Relaxed point defects in Al2SbAs (I-42d)

Each is one defect in a periodic cell, named by the atoms that it adds and removes. Nearby atoms may have rearranged, and its site needn't be the most stable one. Unless it was free, the lattice is the bulk crystal's, which may come from another functional.

In in place of one Al atom (Al23As12InSb12, charge -2), relaxed in r2SCAN+rVV10:
48
Lattice="2.9571 -8.8713 -5.8919 2.9571 8.8713 -5.8919 8.8713 -2.9571 5.8919" pbc="T T T"
Sb 5.889 -2.889 -8.891
As 8.944 -0.187 -8.694
Sb 5.679 3.056 -8.698
Al 4.421 -4.581 -7.525
Al 7.406 -1.424 -7.281
Al 4.374 1.292 -7.301
As 6.028 -5.803 -6.249
As 5.924 -0.014 -5.885
As 5.893 5.949 -5.872
Sb 8.823 -3.06 -5.757
As 11.84 -0.025 -5.831
Sb 3.127 -8.656 -5.743
Al 13.224 -4.305 -4.507
Al 7.302 1.489 -4.461
Al 4.584 -1.509 -4.441
Al 10.495 -1.508 -4.397
Al 4.588 4.457 -4.397
Al 7.092 -4.633 -4.342
In 5.157 -6.753 -3.851
Sb 8.907 -5.989 -2.951
As 5.879 -2.97 -2.954
Sb 2.936 -0.047 -2.988
As 5.997 2.972 -3.017
As 11.823 -2.982 -2.934
Sb 8.877 -0.001 -2.934
Al 4.469 1.642 -1.645
Al 7.439 -7.635 -1.462
Al 4.37 -4.261 -1.469
Al 10.349 -4.324 -1.483
Al 7.356 -1.64 -1.481
Al 10.367 1.65 -1.475
Al 7.387 4.308 -1.456
Al 10.39 -10.219 -1.401
Al 1.417 -1.548 -1.387
Sb 5.936 -5.919 -0.082
Sb 11.837 -5.972 -0.026
As 8.857 -2.971 -0.036
Sb 5.875 0.025 -0.04
As 8.909 2.998 -0.015
Sb 11.795 -0.008 0.056
Al 7.564 1.486 1.416
Al 10.137 -7.348 1.501
Al 7.515 -4.422 1.467
Al 4.283 -1.483 1.492
Al 10.151 -1.499 1.491
As 8.798 -0.022 2.903
As 8.853 -5.849 2.956
Sb 5.928 -2.934 2.962

In in place of one Al atom (Al47As24InSb24), relaxed in r2SCAN+rVV10:
96
Lattice="-8.8713 -8.8713 -5.8919 8.8713 -8.8713 -5.8919 5.9142 -5.9142 11.7837" pbc="T T T"
In 1.622 -16.262 -10.312
Sb -0.082 -14.716 -8.77
Al -4.439 -13.139 -7.362
Al 1.481 -19.088 -7.332
Al 1.477 -13.13 -7.345
Sb 2.954 -14.797 -5.904
As 5.897 -11.851 -5.887
As -5.917 -11.822 -5.886
As 0.003 -11.809 -5.873
Sb 2.962 -8.876 -5.895
Al 4.598 -19.224 -4.42
Al 1.324 -16.267 -4.419
Al -1.309 -13.316 -4.42
Al 4.579 -13.324 -4.416
Al -4.565 -10.372 -4.415
Al 7.214 -10.369 -4.421
Al 1.323 -10.335 -4.405
Al -1.324 -7.394 -4.417
Al 4.593 -7.393 -4.42
Sb 8.879 -11.817 -2.952
Sb 2.96 -17.747 -2.945
As 0.008 -14.791 -2.945
As 5.912 -14.788 -2.944
Sb -2.934 -11.846 -2.942
Sb 2.959 -11.825 -2.943
As -5.844 -8.962 -2.87
As -0.002 -8.863 -2.936
As 5.918 -8.869 -2.948
Sb -2.965 -5.915 -2.948
Sb 2.961 -5.908 -2.946
Al 4.413 -22.014 -1.498
Al -1.477 -16.101 -1.474
Al 4.437 -16.11 -1.47
Al 1.484 -13.467 -1.474
Al 7.399 -13.463 -1.487
Al -1.479 -10.189 -1.468
Al 4.438 -10.187 -1.475
Al -4.412 -7.563 -1.456
Al 1.484 -7.546 -1.473
Al -1.483 -4.273 -1.481
Al 7.373 -7.555 -1.449
Sb 5.922 -17.75 -0.003
As -2.947 -14.777 0.001
As 2.958 -14.788 -0.001
As 8.859 -14.789 -0.005
Sb 11.829 -11.853 0.023
Sb 0.009 -11.825 -0.005
Sb 5.924 -11.83 -0.012
As -2.939 -8.868 0.021
As 2.96 -8.868 -0.001
As 8.869 -8.873 0.007
Sb 0.004 -5.901 -0.013
Sb 5.896 -5.912 0.016
Al 4.254 -19.195 1.469
Al 1.62 -16.251 1.471
Al 7.549 -16.269 1.473
Al -1.63 -13.296 1.47
Al 4.294 -13.31 1.458
Al 10.176 -13.319 1.473
Al 7.548 -10.352 1.476
Al 1.642 -10.348 1.469
Al -1.623 -7.372 1.469
Al 4.266 -7.39 1.485
Al 1.637 -4.435 1.472
As 2.939 -17.721 2.946
As 8.869 -17.748 2.946
Sb 5.915 -14.789 2.948
Sb 11.812 -14.791 2.934
As -2.954 -11.826 2.947
As 2.98 -11.83 2.922
As 8.87 -11.831 2.947
Sb 5.916 -8.867 2.948
Sb 0.009 -8.847 2.928
Sb -0.009 -14.775 2.956
As 2.953 -5.907 2.955
Al 4.434 -16.422 4.423
Al 10.351 -16.431 4.42
Al 7.392 -13.153 4.418
Al 1.501 -13.136 4.394
Al -1.468 -10.481 4.387
Al 4.439 -10.51 4.413
Al 10.351 -10.512 4.418
Al 1.48 -7.231 4.425
Al 4.442 -4.595 4.422
As 0.074 -11.741 5.816
Sb 2.954 -14.778 5.888
As 5.909 -11.838 5.886
As 11.829 -11.829 5.894
Sb 2.987 -8.852 5.889
Sb 8.872 -8.873 5.884
Al 7.237 -10.36 7.349
Al 1.348 -10.319 7.358
Al 4.609 -7.383 7.364
As 5.918 -8.888 8.819
Al 7.393 -7.572 10.29
Sb 5.84 -5.979 11.712
